Relaxed structures from a DFT study of a Si dangling bond (backed by two Si and one O) near the interface of HfO2 on Si(001)

They can include metastable forms and reference structures, such as a clean host or a free molecule. Learned potentials proposed many of the starting structures, and made any amorphous part.

A reaction's end (H4Hf39O90Si104), relaxed in r2SCAN:
237
Lattice="10.8885 0 0 0 10.8885 0 -0.3885 -0.5417 31.6355" pbc="T T T"
O 1.378 9.379 0.129
Si 2.527 8.154 0.325
O 1.217 4.219 0.371
Si 7.655 8.393 0.386
Si 0.194 10.469 0.381
Si 5.338 10.683 0.437
Si 2.408 3.083 0.585
Si 10.705 4.984 0.585
Si 7.425 3.144 0.743
Si 5.851 4.974 0.718
H 0.255 6.307 1.305
Si 1.241 1.307 1.684
Si 9.359 9.485 1.692
Si 3.877 9.425 1.83
Si 6.522 1.31 1.854
Si 4.006 4.111 1.932
Si 6.711 6.798 1.891
Si 9.249 3.939 2.002
Si 1.481 7.086 2.107
Si 8.03 -0.023 3.111
Si 2.586 0.006 3.156
Si 10.75 2.575 3.18
Si 5.286 8.133 3.208
Si 10.667 8.211 3.244
Si 5.24 2.662 3.295
Si 2.627 5.439 3.289
Si 8.062 5.492 3.308
Si 1.201 4.028 4.535
Si 6.677 9.511 4.519
Si 3.884 1.317 4.623
Si 9.361 1.29 4.565
Si 6.646 4.072 4.588
Si 3.949 6.816 4.638
Si 1.188 9.574 4.556
Si 9.419 6.816 4.655
Si 5.307 -0.038 5.914
Si 8.02 2.693 5.919
Si 10.776 5.408 5.94
Si 2.541 8.18 5.927
Si 8.006 8.172 5.942
Si 10.716 -0.019 5.962
Si 2.544 2.703 5.953
Si 5.293 5.424 5.973
Si 6.652 1.331 7.293
Si 1.182 1.354 7.308
Si 3.916 4.059 7.321
Si 9.385 4.057 7.277
Si 1.224 6.784 7.314
Si 6.658 6.806 7.301
Si 3.931 9.509 7.28
Si 9.365 9.503 7.327
Si 2.567 -0.015 8.625
Si 8.031 5.434 8.623
Si 8.002 -0.022 8.682
Si 5.289 2.689 8.664
Si 10.727 2.715 8.664
Si 2.573 5.427 8.694
Si 5.273 8.143 8.652
Si 10.726 8.132 8.672
Si 3.899 1.327 10.017
Si 9.375 1.357 10.02
Si 1.194 4.056 10.047
Si 6.672 4.087 9.98
Si 3.951 6.784 10.045
Si 9.369 6.76 10.034
Si 1.227 9.509 9.993
Si 6.614 9.497 10.03
Si -0.118 -0.002 11.343
Si 5.237 -0.031 11.388
Si 2.555 2.682 11.402
Si 8.028 2.754 11.351
Si 5.319 5.401 11.383
Si 10.734 5.417 11.417
Si 7.957 8.093 11.368
Si 2.575 8.157 11.371
Si 6.591 1.433 12.632
Si 9.366 9.5 12.591
Si 3.949 4.039 12.732
Si 1.254 6.778 12.733
Si 1.204 1.329 12.8
Si 9.375 4.063 12.801
Si 6.635 6.732 12.814
Si 3.893 9.49 12.796
Si 7.997 0.05 13.812
Si 10.699 8.153 13.964
Si 5.281 2.699 14.14
Si 2.657 5.419 14.102
Si 5.228 8.087 14.147
Si 2.552 -0.027 14.198
Si -0.118 2.729 14.175
Si 8.006 5.372 14.213
Si 6.692 9.597 15.154
Si 9.247 1.324 15.307
Si 9.479 6.768 15.416
Si 1.13 9.423 15.436
Si 1.321 4.095 15.522
Si 3.971 1.306 15.571
Si 6.604 4.024 15.615
Si 3.932 6.728 15.646
Si 8.12 8.342 16.435
Si 10.334 10.603 16.558
Si 0.347 5.869 16.724
Si 1.992 7.623 16.667
Si 5.56 -0.015 16.752
Si 7.689 2.292 16.797
Si 2.918 2.964 16.896
Si 5.149 5.204 17.108
O 9.187 9.485 17.199
O 6.643 1.106 17.335
O 6.982 7.647 17.325
O 4.035 4.02 17.575
O 10.59 0.431 18.02
H 8.389 2.837 17.986
O 5.006 9.886 17.96
H 2.169 8.057 18.07
O -0.009 5.419 18.233
O 2.355 2.324 18.292
O 5.738 5.757 18.535
Hf 5.972 7.998 19.029
Hf 9.229 10.229 19.302
O 7.714 8.985 19.4
Hf 0.993 1.398 19.46
O 1.668 10.292 19.535
O 3.905 7.882 19.574
Hf 3.671 9.993 19.697
O 10.572 2.84 19.782
O 8.573 6.151 19.836
O 8.085 0.898 19.871
O 4.328 1.055 19.923
O 5.971 3.012 20.017
Hf 10.11 4.861 19.97
Hf 3.94 3.163 20.202
O 10.112 8.741 20.299
Hf 6.824 4.955 20.435
O 2.479 4.552 20.484
O 5.484 9.719 20.615
O 8.5 3.777 20.654
O 6.513 7.129 20.741
O 10.484 0.377 20.779
Hf 6.246 0.886 20.758
O 4.812 5.055 21.049
O 2.086 1.965 21.068
Hf 3.336 6.611 21.136
Hf 8.379 7.849 21.163
Hf 9.206 2.009 21.375
O 0.348 5.28 21.541
Hf 0.857 9.579 21.471
O 1.52 7.646 21.576
O 2.95 10.066 21.627
O 7.617 9.905 21.879
O 7.302 1.939 22.165
O 4.055 2.872 22.238
Hf 1.662 3.81 22.282
O 4.416 7.665 22.326
O 9.138 6.353 22.405
O 6.897 4.954 22.484
O 5.242 0.466 22.634
O -0.226 2.827 22.553
Hf 3.196 0.865 22.739
Hf 5.693 9.111 22.747
O 10.183 8.741 22.848
O 3.039 5.428 22.936
Hf 0.161 6.769 22.995
Hf 5.023 4.521 23.223
O 7.413 7.968 23.236
O 1.072 -0.245 23.252
O 9.218 0.773 23.386
O 2.039 2.258 23.677
Hf 8.618 9.76 23.707
Hf 7.831 6.016 24.006
Hf 0.208 1.478 24.079
Hf 6.77 1.484 24.07
O 0.864 5.041 24.052
O 1.64 7.722 24.345
O 6.037 3.262 24.393
O 6.661 10.349 24.429
O 3.298 -0.261 24.481
O 5.715 5.994 24.512
O 9.929 6.658 24.825
O 4.957 8.585 24.753
Hf 2.622 5.984 24.956
O 3.663 4.22 25.095
O 8.544 4.422 25.19
Hf 1.655 9.57 25.263
O 0.254 2.858 25.533
O 5.1 1.348 25.561
O 7.982 1.499 25.744
Hf 10.511 4.8 25.746
O 8.858 9.615 25.695
O 0.718 0.395 25.787
O 7.642 7.043 25.834
Hf 4.784 10.277 25.883
Hf 5.666 7.256 26.1
Hf 4.341 2.971 26.431
O 1.405 5.649 26.543
O 3.654 6.821 26.507
Hf 9.404 7.773 26.559
O 0.34 8.707 26.721
Hf 7.758 3.284 26.796
O 3.054 9.488 26.776
O 5.897 4.175 26.888
O 6.234 9.204 27.041
Hf 7.995 -0.135 27.294
O 9.744 3.353 27.326
Hf 0.462 1.81 27.353
O 2.477 2.688 27.359
O 9.877 5.978 27.478
O 4.483 0.332 27.926
O 9.807 0.484 27.858
O 7.07 1.698 27.989
Hf 2.315 6.649 28.138
O 6.117 6.728 28.115
O 8.884 8.884 28.21
O 1.424 0.215 28.543
O 7.806 4.317 28.69
O 3.652 5.272 28.7
Hf -0.082 9.719 28.692
O 4.709 2.94 28.781
Hf 3.122 9.921 28.799
Hf 5.837 4.881 28.868
Hf 10.041 4.588 28.96
O 1.634 8.461 28.979
O 0.49 2.953 29.097
O 6.94 -0.439 29.182
Hf 2.466 3.616 29.171
O 1.15 5.345 29.163
O 4.408 8.468 29.227
Hf 6.39 8.479 29.176
Hf 5.626 1.156 29.272
O 7.522 7.371 30.497
O 10.197 10.246 30.514
O 4.433 -0.027 30.655
O 2.731 2.444 30.765
O 5.407 4.851 30.795
H 7.311 2.283 30.907
O 9.646 4.95 30.876
O 6.101 9.022 31.583

A reaction's end (H4Hf39O90Si104), relaxed in r2SCAN:
237
Lattice="10.8885 0 0 0 10.8885 0 -0.3885 -0.5417 31.6355" pbc="T T T"
O 1.41 9.346 0.124
O 6.561 9.647 0.115
O 1.234 4.149 0.288
Si 2.504 8.076 0.349
Si 7.685 8.411 0.433
Si 0.226 10.435 0.391
Si 5.673 0.07 0.5
Si 2.428 3.05 0.554
Si 5.883 4.946 0.724
Si 0.037 5.215 0.67
Si 7.541 3.193 0.784
H 4.375 10.32 1.106
Si 1.263 1.284 1.688
Si 9.406 9.458 1.727
Si 4.023 4.081 1.922
Si 1.25 6.801 1.924
Si 6.733 6.779 1.895
Si 6.709 1.418 2.046
Si 9.376 4.046 1.968
Si 3.636 9.143 2.09
Si 8.127 -0.051 3.195
Si 2.538 -0.015 3.234
Si 10.776 2.59 3.17
Si 2.624 5.435 3.25
Si 10.693 8.116 3.213
Si 8.085 5.468 3.32
Si 5.335 8.074 3.276
Si 5.241 2.679 3.352
Si 1.244 4.01 4.535
Si 9.43 1.299 4.604
Si 6.663 4.074 4.623
Si 1.156 9.501 4.58
Si 6.705 9.502 4.557
Si 3.901 1.29 4.652
Si 3.942 6.76 4.656
Si 9.421 6.8 4.671
Si 5.323 -0.058 5.943
Si 8.04 2.678 5.936
Si 10.794 5.384 5.936
Si 2.551 8.146 5.942
Si 10.735 -0.052 5.995
Si 2.559 2.683 5.974
Si 5.299 5.402 6.008
Si 8.022 8.152 5.972
Si 1.205 1.325 7.327
Si 6.67 1.318 7.311
Si 3.927 4.033 7.348
Si 9.405 4.043 7.287
Si 1.23 6.756 7.326
Si 6.665 6.791 7.324
Si 3.94 9.483 7.294
Si 9.368 9.489 7.356
Si 2.586 -0.037 8.644
Si 8.045 5.416 8.634
Si 8.008 -0.038 8.706
Si 5.303 2.669 8.684
Si 10.74 2.693 8.671
Si 2.58 5.405 8.71
Si 5.281 8.127 8.671
Si 10.737 8.112 8.684
Si 3.913 1.308 10.033
Si 9.385 1.344 10.033
Si 6.685 4.072 9.992
Si 9.378 6.744 10.045
Si 1.237 9.49 10.004
Si 6.618 9.483 10.049
Si 1.201 4.036 10.059
Si 3.956 6.767 10.058
Si -0.109 -0.018 11.35
Si 5.245 -0.047 11.406
Si 2.564 2.665 11.412
Si 8.038 2.741 11.363
Si 5.327 5.386 11.392
Si 10.74 5.399 11.427
Si 2.581 8.141 11.382
Si 7.964 8.077 11.378
Si 6.597 1.422 12.641
Si 9.371 9.488 12.596
Si 3.955 4.026 12.739
Si 1.257 6.763 12.741
Si 1.21 1.314 12.807
Si 9.38 4.05 12.81
Si 6.639 6.718 12.822
Si 3.896 9.475 12.807
Si 8.001 0.037 13.815
Si 10.702 8.142 13.968
Si 5.285 2.688 14.146
Si 2.661 5.406 14.106
Si 2.555 -0.039 14.205
Si -0.113 2.716 14.18
Si 8.008 5.359 14.219
Si 5.232 8.073 14.154
Si 6.692 9.588 15.156
Si 9.246 1.315 15.307
Si 9.478 6.76 15.416
Si 1.131 9.413 15.439
Si 1.321 4.085 15.524
Si 3.971 1.3 15.574
Si 6.605 4.014 15.622
Si 3.931 6.718 15.65
Si 8.118 8.333 16.434
Si 10.332 10.594 16.553
Si 0.346 5.862 16.717
Si 1.989 7.613 16.667
Si 5.559 -0.021 16.75
Si 7.69 2.282 16.8
Si 2.917 2.958 16.897
Si 5.147 5.197 17.108
O 9.186 9.477 17.198
O 6.644 1.095 17.34
O 6.981 7.64 17.327
O 4.034 4.013 17.586
O 10.58 0.432 18.012
H 8.393 2.826 17.988
O 4.998 9.881 17.956
H 2.154 8.042 18.073
O -0.015 5.418 18.228
O 2.353 2.324 18.297
O 5.733 5.757 18.533
Hf 5.959 8.003 19.02
Hf 9.215 10.232 19.289
Hf 0.977 1.398 19.449
O 7.697 8.993 19.394
O 1.651 10.29 19.524
O 3.889 7.882 19.56
Hf 3.654 9.993 19.686
O 10.558 2.842 19.769
O 8.559 6.16 19.828
O 8.072 0.9 19.861
O 4.308 1.056 19.917
O 5.951 3.014 20.003
Hf 10.093 4.863 19.956
Hf 3.92 3.167 20.175
O 10.097 8.743 20.284
Hf 6.806 4.961 20.418
O 2.457 4.554 20.467
O 8.48 3.781 20.631
O 5.463 9.72 20.604
Hf 6.23 0.89 20.745
O 6.499 7.14 20.737
O 10.469 0.378 20.77
O 4.791 5.059 21.028
O 2.067 1.966 21.057
Hf 3.309 6.608 21.112
Hf 8.368 7.851 21.153
Hf 9.189 2.014 21.356
O 0.326 5.281 21.529
Hf 0.837 9.577 21.455
O 1.495 7.645 21.558
O 2.928 10.073 21.619
O 7.59 9.912 21.872
O 7.288 1.95 22.144
O 4.033 2.881 22.22
Hf 1.641 3.81 22.267
O 4.392 7.665 22.302
O 9.113 6.353 22.398
O -0.246 2.83 22.539
O 6.877 4.969 22.464
O 5.231 0.475 22.618
Hf 3.19 0.882 22.713
Hf 5.671 9.106 22.723
O 10.151 8.739 22.829
O 3.015 5.43 22.916
Hf 0.136 6.764 22.984
Hf 5.004 4.53 23.2
O 7.393 7.978 23.236
O 1.036 -0.265 23.255
O 9.194 0.779 23.37
O 2.016 2.255 23.662
Hf 8.596 9.764 23.691
O 0.839 5.041 24.04
Hf 7.801 6.022 23.997
Hf 0.184 1.483 24.068
Hf 6.771 1.511 24.054
O 1.617 7.719 24.319
O 6.039 3.285 24.359
O 6.631 10.374 24.435
O 3.28 -0.237 24.459
O 5.685 6.008 24.49
O 4.938 8.588 24.719
O 9.904 6.663 24.818
Hf 2.602 5.98 24.93
O 3.645 4.222 25.077
O 8.525 4.432 25.167
Hf 1.62 9.582 25.201
O 5.098 1.385 25.544
O 0.218 2.862 25.519
O 7.985 1.532 25.72
Hf 10.482 4.802 25.747
O 8.832 9.615 25.677
O 0.706 0.408 25.775
O 7.611 7.029 25.847
Hf 4.803 10.301 25.821
Hf 5.632 7.265 26.085
Hf 4.318 2.989 26.432
O 1.379 5.629 26.513
O 3.624 6.808 26.495
Hf 9.386 7.769 26.547
O 0.316 8.721 26.681
O 3.058 9.446 26.693
Hf 7.746 3.324 26.79
O 5.88 4.213 26.869
O 6.198 9.209 27.012
Hf 7.992 -0.104 27.256
Hf 0.433 1.831 27.342
O 9.725 3.382 27.326
O 2.442 2.699 27.352
O 9.868 5.992 27.494
O 4.451 0.359 27.886
O 9.796 0.482 27.851
O 7.112 1.743 27.964
Hf 2.246 6.602 28.104
O 6.018 6.777 28.131
O 8.867 8.885 28.197
O 1.4 0.212 28.523
Hf 3.062 9.902 28.626
O 4.688 2.971 28.719
O 7.781 4.365 28.698
O 3.612 5.278 28.713
Hf -0.116 9.714 28.683
Hf 5.795 4.906 28.861
O 1.624 8.43 28.916
Hf 10.006 4.605 29.015
O 6.958 -0.404 29.117
O 0.453 2.944 29.095
Hf 5.631 1.204 29.205
Hf 2.428 3.599 29.182
O 1.119 5.322 29.154
Hf 6.402 8.527 29.151
O 4.464 8.721 29.387
O 7.476 7.433 30.519
O 10.215 10.205 30.522
O 2.744 2.383 30.727
O 4.778 0.32 30.829
O 5.417 4.8 30.791
O 9.781 5.08 30.93
H 7.36 2.224 30.969

A reaction's end (H4Hf39O90Si104), relaxed in r2SCAN:
237
Lattice="10.8885 0 0 0 10.8885 0 -0.3885 -0.5417 31.6355" pbc="T T T"
O 1.432 9.521 0.026
Si 2.498 8.209 0.225
Si 0.187 10.53 0.344
O 1.251 4.228 0.364
Si 7.646 8.383 0.363
Si 5.324 10.668 0.427
Si 2.411 3.083 0.565
Si 7.483 3.148 0.728
Si 5.89 4.959 0.715
Si 10.85 5.199 0.652
Si 1.238 1.325 1.677
Si 1.009 7.044 1.664
Si 9.352 9.497 1.652
Si 6.551 1.3 1.816
Si 3.846 9.41 1.802
Si 4.066 4.029 1.912
Si 9.316 4.016 1.936
Si 6.72 6.792 1.887
H 2.198 6.317 2.412
Si 2.573 -0.008 3.131
Si 8.033 -0.029 3.086
Si 10.732 2.591 3.144
Si 5.279 8.132 3.175
Si 10.607 8.191 3.205
Si 5.274 2.601 3.295
Si 8.062 5.464 3.293
Si 2.815 5.249 3.433
Si 9.366 1.286 4.539
Si 1.171 3.998 4.544
Si 1.18 9.532 4.503
Si 6.673 9.503 4.497
Si 3.877 1.288 4.61
Si 6.653 4.047 4.576
Si 9.39 6.801 4.645
Si 3.989 6.826 4.66
Si 5.304 -0.056 5.904
Si 10.719 -0.048 5.922
Si 2.551 2.684 5.949
Si 8.026 2.675 5.909
Si 10.767 5.413 5.934
Si 2.527 8.164 5.913
Si 7.996 8.166 5.934
Si 5.314 5.399 5.978
Si 1.177 1.326 7.287
Si 6.65 1.319 7.282
Si 3.915 4.048 7.318
Si 9.386 4.044 7.266
Si 1.221 6.773 7.311
Si 6.664 6.796 7.303
Si 3.927 9.491 7.267
Si 9.363 9.497 7.309
Si 2.568 -0.029 8.614
Si 10.728 2.697 8.648
Si 8.037 5.421 8.619
Si 5.267 8.129 8.646
Si 8.001 -0.032 8.671
Si 5.29 2.677 8.657
Si 2.571 5.415 8.69
Si 10.722 8.127 8.661
Si 3.898 1.315 10.008
Si 9.373 1.347 10.011
Si 1.192 4.041 10.038
Si 6.671 4.077 9.974
Si 3.947 6.773 10.042
Si 9.371 6.751 10.028
Si 1.225 9.5 9.985
Si 6.612 9.486 10.021
Si -0.12 -0.01 11.336
Si 8.028 2.745 11.345
Si 5.237 -0.041 11.381
Si 2.555 2.671 11.396
Si 5.317 5.392 11.379
Si 10.734 5.405 11.41
Si 2.571 8.149 11.366
Si 7.955 8.084 11.361
Si 6.59 1.424 12.627
Si 9.364 9.492 12.586
Si 3.947 4.029 12.727
Si 1.251 6.769 12.729
Si 1.202 1.32 12.795
Si 9.373 4.056 12.796
Si 6.633 6.724 12.809
Si 3.89 9.482 12.791
Si 7.995 0.041 13.809
Si 10.696 8.146 13.961
Si 5.28 2.692 14.136
Si 2.655 5.411 14.097
Si 5.226 8.08 14.143
Si 2.55 -0.034 14.195
Si -0.119 2.722 14.171
Si 8.004 5.366 14.209
Si 6.689 9.591 15.153
Si 9.245 1.317 15.303
Si 9.474 6.764 15.415
Si 1.125 9.417 15.435
Si 1.317 4.091 15.517
Si 3.968 1.302 15.567
Si 6.601 4.02 15.612
Si 3.929 6.722 15.642
Si 8.116 8.339 16.438
Si 10.33 10.598 16.562
Si 0.342 5.863 16.723
Si 1.989 7.616 16.663
Si 5.557 -0.018 16.751
Si 7.689 2.289 16.792
Si 2.913 2.96 16.892
Si 5.146 5.202 17.108
O 9.183 9.482 17.2
O 6.643 1.103 17.328
O 6.977 7.647 17.328
O 4.032 4.017 17.568
O 10.584 0.429 18.021
H 8.39 2.832 17.981
O 5.002 9.889 17.96
H 2.171 8.047 18.067
O -0.014 5.416 18.232
O 2.343 2.322 18.283
O 5.732 5.757 18.534
Hf 5.969 8.002 19.035
Hf 9.222 10.235 19.31
O 7.711 8.987 19.401
Hf 0.989 1.403 19.464
O 1.666 10.298 19.538
O 3.903 7.892 19.576
Hf 3.67 10.003 19.704
O 10.566 2.844 19.781
O 8.573 6.154 19.844
O 8.08 0.905 19.878
O 4.325 1.066 19.922
O 5.969 3.018 20.028
Hf 10.11 4.863 19.977
Hf 3.936 3.174 20.21
O 10.107 8.748 20.307
Hf 6.825 4.96 20.446
O 2.475 4.564 20.484
O 5.484 9.73 20.618
O 8.5 3.782 20.662
O 6.512 7.131 20.744
O 10.48 0.383 20.782
Hf 6.241 0.9 20.768
O 2.082 1.975 21.068
O 4.81 5.065 21.053
Hf 3.331 6.622 21.14
Hf 8.377 7.854 21.172
Hf 9.204 2.013 21.384
O 0.346 5.288 21.548
Hf 0.853 9.587 21.478
O 1.517 7.655 21.578
O 2.946 10.075 21.631
O 7.622 9.907 21.881
O 7.302 1.945 22.179
O 4.042 2.888 22.241
Hf 1.662 3.822 22.29
O 4.418 7.675 22.327
O 9.138 6.361 22.415
O 6.896 4.954 22.494
O 5.236 0.479 22.636
O -0.227 2.838 22.555
Hf 3.191 0.874 22.745
Hf 5.694 9.122 22.753
O 3.032 5.445 22.939
O 10.185 8.75 22.857
Hf 0.162 6.777 23.004
Hf 5.013 4.54 23.226
O 7.412 7.973 23.241
O 1.071 -0.228 23.256
O 9.22 0.782 23.395
O 2.037 2.271 23.683
Hf 8.617 9.768 23.715
Hf 7.836 6.019 24.018
Hf 0.205 1.496 24.089
Hf 6.772 1.495 24.088
O 0.864 5.055 24.066
O 1.639 7.74 24.346
O 5.987 3.258 24.399
O 6.662 10.362 24.424
O 3.3 -0.245 24.484
O 5.725 6.001 24.516
O 9.932 6.668 24.839
O 4.959 8.595 24.753
Hf 2.618 6.008 24.968
O 3.661 4.25 25.098
O 8.547 4.43 25.214
Hf 1.646 9.589 25.265
O 0.252 2.878 25.54
O 5.116 1.345 25.589
O 8.841 9.624 25.703
O 0.728 0.422 25.793
O 7.985 1.517 25.758
Hf 10.521 4.821 25.772
O 7.649 7.055 25.838
Hf 4.773 10.28 25.892
Hf 5.673 7.265 26.099
Hf 4.369 2.996 26.414
O 3.665 6.841 26.51
O 1.413 5.684 26.561
Hf 9.407 7.782 26.572
O 0.323 8.748 26.707
Hf 7.794 3.288 26.836
O 3.041 9.507 26.779
O 5.933 4.181 26.895
O 6.223 9.203 27.048
Hf 7.999 -0.133 27.307
Hf 0.474 1.835 27.361
O 2.499 2.701 27.351
O 9.774 3.381 27.354
O 9.884 5.998 27.509
O 9.811 0.505 27.848
O 4.485 0.325 27.939
O 7.086 1.698 28.014
O 6.126 6.727 28.111
Hf 2.359 6.673 28.165
O 8.891 8.906 28.216
O 1.424 0.236 28.558
O 7.827 4.318 28.731
O 3.687 5.272 28.692
Hf -0.088 9.743 28.695
O 4.729 2.942 28.774
Hf 3.107 9.937 28.807
Hf 5.86 4.882 28.875
Hf 10.082 4.617 29.009
O 1.611 8.481 28.957
O 0.519 2.967 29.112
O 6.927 -0.449 29.19
Hf 2.497 3.622 29.165
O 1.191 5.354 29.168
O 4.359 8.429 29.194
Hf 6.348 8.477 29.172
Hf 5.629 1.157 29.278
O 7.498 7.356 30.475
O 10.134 10.308 30.5
O 4.413 -0.055 30.642
O 2.766 2.441 30.762
O 5.395 4.841 30.799
H 7.325 2.282 30.887
O 9.737 5.061 30.909
O 6.074 8.996 31.565

A reaction's end (H4Hf39O90Si104), relaxed in r2SCAN:
237
Lattice="10.8885 0 0 0 10.8885 0 -0.3885 -0.5417 31.6355" pbc="T T T"
O 1.47 9.404 0.218
O 1.192 4.152 0.271
Si 2.464 7.996 0.275
Si 7.624 8.411 0.382
Si 0.218 10.444 0.397
Si 5.292 10.719 0.406
Si 2.398 3.072 0.535
Si 7.449 3.142 0.735
Si 5.831 4.934 0.714
Si -0.006 5.213 0.657
Si 1.211 1.323 1.673
Si 3.666 9.503 1.663
Si 9.347 9.466 1.678
Si 6.511 1.309 1.839
Si 9.31 4.017 1.906
Si 3.975 4.094 1.922
Si 1.193 6.802 1.898
Si 6.742 6.751 1.865
H 4.997 9.235 2.545
Si 8.026 -0.034 3.091
Si 10.719 2.606 3.141
Si 2.512 0.016 3.163
Si 2.564 5.444 3.222
Si 10.644 8.126 3.174
Si 5.219 2.648 3.277
Si 8.075 5.442 3.299
Si 5.467 7.956 3.397
Si 9.352 1.298 4.535
Si 1.207 4.007 4.516
Si 1.137 9.514 4.51
Si 3.884 1.285 4.605
Si 6.63 4.051 4.569
Si 3.863 6.774 4.63
Si 9.411 6.788 4.644
Si 6.752 9.512 4.59
Si 5.3 -0.059 5.92
Si 10.698 -0.043 5.922
Si 2.538 2.673 5.936
Si 8.007 2.68 5.906
Si 10.776 5.382 5.923
Si 2.509 8.179 5.921
Si 5.274 5.406 5.95
Si 8.044 8.135 5.984
Si 1.169 1.324 7.282
Si 6.647 1.32 7.289
Si 3.904 4.038 7.308
Si 9.377 4.042 7.263
Si 1.21 6.763 7.306
Si 6.639 6.784 7.296
Si 3.917 9.491 7.276
Si 9.379 9.5 7.34
Si 2.556 -0.028 8.617
Si 10.719 2.693 8.645
Si 8.021 5.414 8.614
Si 5.26 8.126 8.647
Si 7.995 -0.034 8.681
Si 5.283 2.679 8.658
Si 2.565 5.409 8.684
Si 10.731 8.119 8.676
Si 3.89 1.316 10.007
Si 9.371 1.345 10.016
Si 1.184 4.038 10.034
Si 6.667 4.072 9.978
Si 9.359 6.747 10.024
Si 3.942 6.766 10.04
Si 1.229 9.495 9.996
Si 6.605 9.483 10.024
Si -0.122 -0.014 11.34
Si 8.025 2.742 11.349
Si 5.23 -0.041 11.381
Si 2.548 2.671 11.395
Si 5.314 5.389 11.38
Si 10.726 5.403 11.407
Si 2.574 8.143 11.371
Si 7.951 8.081 11.362
Si 6.585 1.422 12.628
Si 9.36 9.489 12.587
Si 3.941 4.027 12.727
Si 1.245 6.765 12.728
Si 1.199 1.319 12.796
Si 9.37 4.054 12.797
Si 6.63 6.722 12.81
Si 3.89 9.479 12.794
Si 7.992 0.04 13.809
Si 10.693 8.144 13.961
Si 5.276 2.691 14.136
Si 2.65 5.41 14.097
Si 5.226 8.079 14.146
Si 2.548 -0.035 14.196
Si -0.121 2.721 14.172
Si 8.002 5.365 14.21
Si 6.689 9.59 15.155
Si 9.243 1.315 15.303
Si 9.473 6.763 15.416
Si 1.123 9.416 15.434
Si 1.315 4.089 15.519
Si 3.967 1.301 15.568
Si 6.599 4.019 15.611
Si 3.926 6.721 15.641
Si 8.117 8.339 16.439
Si 10.33 10.599 16.561
Si 0.342 5.863 16.723
Si 1.987 7.616 16.663
Si 5.557 -0.018 16.751
Si 7.687 2.289 16.791
Si 2.914 2.96 16.893
Si 5.146 5.202 17.108
O 9.184 9.482 17.202
O 6.641 1.103 17.33
O 6.979 7.647 17.329
O 4.032 4.017 17.57
O 10.585 0.43 18.02
H 8.389 2.833 17.979
O 5.002 9.889 17.96
H 2.169 8.047 18.067
O -0.013 5.417 18.233
O 2.347 2.324 18.287
O 5.732 5.758 18.533
Hf 5.97 8.005 19.034
Hf 9.223 10.237 19.309
O 7.712 8.989 19.401
Hf 0.99 1.404 19.464
O 1.667 10.299 19.538
O 3.904 7.893 19.575
Hf 3.671 10.005 19.703
O 10.568 2.845 19.781
O 8.575 6.156 19.844
O 8.082 0.907 19.877
O 4.325 1.067 19.924
O 5.97 3.02 20.027
Hf 10.112 4.866 19.977
Hf 3.936 3.176 20.205
O 10.109 8.75 20.306
Hf 6.826 4.962 20.442
O 2.476 4.565 20.483
O 5.485 9.732 20.617
O 8.501 3.784 20.659
O 6.514 7.134 20.742
O 10.481 0.384 20.782
Hf 6.243 0.903 20.767
O 2.082 1.977 21.068
O 4.811 5.067 21.05
Hf 3.332 6.624 21.138
Hf 8.379 7.856 21.171
Hf 9.206 2.016 21.382
O 0.348 5.289 21.549
Hf 0.855 9.589 21.477
O 1.519 7.656 21.577
O 2.948 10.077 21.632
O 7.623 9.909 21.88
O 7.305 1.949 22.177
O 4.042 2.892 22.239
Hf 1.665 3.824 22.29
O 4.42 7.677 22.324
O 9.141 6.363 22.415
O 6.899 4.958 22.49
O 5.239 0.481 22.636
O -0.225 2.84 22.555
Hf 3.194 0.879 22.741
Hf 5.696 9.124 22.749
O 3.034 5.449 22.937
O 10.188 8.752 22.857
Hf 0.165 6.779 23.004
Hf 5.015 4.544 23.221
O 7.415 7.976 23.239
O 1.073 -0.226 23.256
O 9.221 0.784 23.392
O 2.039 2.273 23.684
Hf 8.62 9.771 23.713
Hf 7.84 6.02 24.016
Hf 0.206 1.498 24.089
Hf 6.779 1.502 24.088
O 0.868 5.058 24.067
O 1.643 7.745 24.343
O 5.993 3.264 24.393
O 6.667 10.367 24.426
O 3.301 -0.24 24.484
O 5.728 6.006 24.511
O 4.962 8.599 24.748
O 9.938 6.671 24.839
Hf 2.621 6.013 24.968
O 3.667 4.256 25.096
O 8.554 4.435 25.213
Hf 1.652 9.594 25.26
O 0.255 2.881 25.539
O 5.122 1.353 25.58
O 8.854 9.631 25.701
O 0.722 0.419 25.792
O 7.994 1.526 25.756
Hf 10.527 4.825 25.777
O 7.652 7.059 25.834
Hf 4.782 10.288 25.884
Hf 5.675 7.268 26.092
Hf 4.378 3.004 26.411
O 3.67 6.847 26.509
O 1.418 5.692 26.561
Hf 9.408 7.781 26.57
O 0.337 8.735 26.714
Hf 7.806 3.296 26.839
O 3.048 9.51 26.774
O 5.945 4.188 26.893
O 6.227 9.205 27.044
Hf 8.012 -0.13 27.308
O 2.506 2.708 27.347
Hf 0.478 1.843 27.361
O 9.781 3.396 27.356
O 9.886 6.006 27.515
O 4.5 0.335 27.923
O 9.815 0.516 27.866
O 7.102 1.704 28.012
O 6.132 6.732 28.106
Hf 2.368 6.683 28.168
O 8.896 8.914 28.208
O 1.434 0.242 28.542
O 7.833 4.324 28.742
O 3.693 5.28 28.69
Hf -0.07 9.735 28.67
O 4.738 2.953 28.764
Hf 3.117 9.953 28.796
Hf 5.865 4.888 28.877
Hf 10.089 4.633 29.025
O 1.628 8.492 28.983
O 0.525 2.976 29.103
O 6.931 -0.446 29.193
Hf 2.501 3.626 29.163
O 1.199 5.362 29.162
O 4.36 8.436 29.196
Hf 6.342 8.483 29.157
Hf 5.641 1.173 29.266
O 7.466 7.39 30.493
O 10.239 10.181 30.52
O 4.412 -0.03 30.609
O 2.778 2.424 30.742
O 5.399 4.845 30.801
H 7.272 2.267 30.89
O 9.777 5.13 30.919
O 6.027 9.009 31.628
